Relaxed structures: CsKBr2

The outermost plane of Cs on both faces of a (11-20) film of CsKBr2 was replaced by Na, Rb or Tl. The film has 12 atoms in its cell. They relaxed, at the in-plane lattice that an earlier step gave it.

A (11-20) film of CsKBr2, about 7 Å thick, relaxed in PBEsol (VASP):
12
Lattice="8.154 0 0 0 8.3753 0 0 0 17.7248" pbc="T T F"
Cs 4.077 0 6.411
Br 6.577 2.326 6.609
Br 1.577 6.049 6.609
K 4.077 4.188 6.847
Cs 0 0 8.862
Br 2.719 2.152 8.862
K 0 4.188 8.862
Br 5.435 6.223 8.862
K 4.077 4.188 10.877
Br 6.577 2.326 11.116
Br 1.577 6.049 11.116
Cs 4.077 0 11.314

A (11-20) film of CsKBr2, about 7 Å thick, with Na for the outermost Cs, relaxed in PBEsol (VASP):
12
Lattice="8.154 0 0 0 8.3753 0 0 0 17.8742" pbc="T T F"
Br 6.162 1.901 6.772
K 4.077 4.188 6.815
Br 1.992 6.474 6.772
Na 4.077 0 7.217
Cs 0 0 8.937
Br 2.699 2.142 8.937
K 0 4.188 8.937
Br 5.455 6.233 8.937
Na 4.077 0 10.657
Br 6.162 1.901 11.102
K 4.077 4.188 11.059
Br 1.992 6.474 11.102

A (11-20) film of CsKBr2, about 7 Å thick, with Rb for the outermost Cs, relaxed in PBEsol (VASP):
12
Lattice="8.154 0 0 0 8.3753 0 0 0 17.8742" pbc="T T F"
Rb 4.077 0 6.739
Br 6.492 2.235 6.711
Br 1.662 6.14 6.711
K 4.077 4.188 6.887
Cs 0 0 8.937
Br 2.702 2.171 8.937
K 0 4.188 8.937
Br 5.452 6.205 8.937
K 4.077 4.188 10.987
Rb 4.077 0 11.135
Br 6.492 2.235 11.163
Br 1.662 6.14 11.163

A (11-20) film of CsKBr2, about 7 Å thick, with Tl for the outermost Cs, relaxed in PBEsol (VASP):
12
Lattice="8.154 0 0 0 8.3753 0 0 0 17.8742" pbc="T T F"
Br 6.431 2.182 6.801
K 4.077 4.188 6.805
Br 1.724 6.194 6.801
Tl 4.077 0 6.893
Cs 0 0 8.937
Br 2.791 2.069 8.937
K 0 4.188 8.937
Br 5.363 6.306 8.937
Tl 4.077 0 10.981
Br 6.431 2.182 11.073
K 4.077 4.188 11.07
Br 1.724 6.194 11.073
